Relaxed structures from a DFT study of gaseous ZrMe2; name: dimethylzirconium

They can include metastable forms and fragments. An ion may have rearranged or come apart. Learned potentials proposed many of the starting structures.

The neutral form of ZrMe2 (2 C, 6 H and 1 Zr atoms, triplet), relaxed in ωB97X-D3(BJ):
9
pbc="F F F"
Zr -0.172 -1.096 0.049
C -1.319 0.274 1.354
H -1.053 1.332 1.258
H -1.179 -0.012 2.408
H -2.394 0.178 1.133
C 1.323 -0.264 -1.353
H 1.051 -0.532 -2.386
H 1.432 0.825 -1.31
H 2.311 -0.707 -1.153

The cation of ZrMe2 (2 C, 6 H and 1 Zr atoms, charge +1, doublet), relaxed in ωB97X-D3(BJ):
9
pbc="F F F"
Zr -0.827 -0.897 -0.621
C -1.161 0.219 1.165
H -1.068 1.288 0.928
H -0.368 -0.04 1.881
H -2.132 0.048 1.64
C 1.125 -0.255 -1.193
H 1.509 -0.708 -2.113
H 1.107 0.836 -1.318
H 1.814 -0.491 -0.37

The anion of ZrMe2 (2 C, 6 H and 1 Zr atoms, charge -1, doublet), relaxed in ωB97X-D3(BJ):
9
pbc="F F F"
Zr -0.141 -0.83 0.024
C -1.403 0.339 1.461
H -1.349 1.426 1.58
H -1.201 -0.13 2.443
H -2.44 0.07 1.185
C 1.424 -0.225 -1.463
H 1.062 -0.649 -2.42
H 1.732 0.81 -1.639
H 2.316 -0.811 -1.171
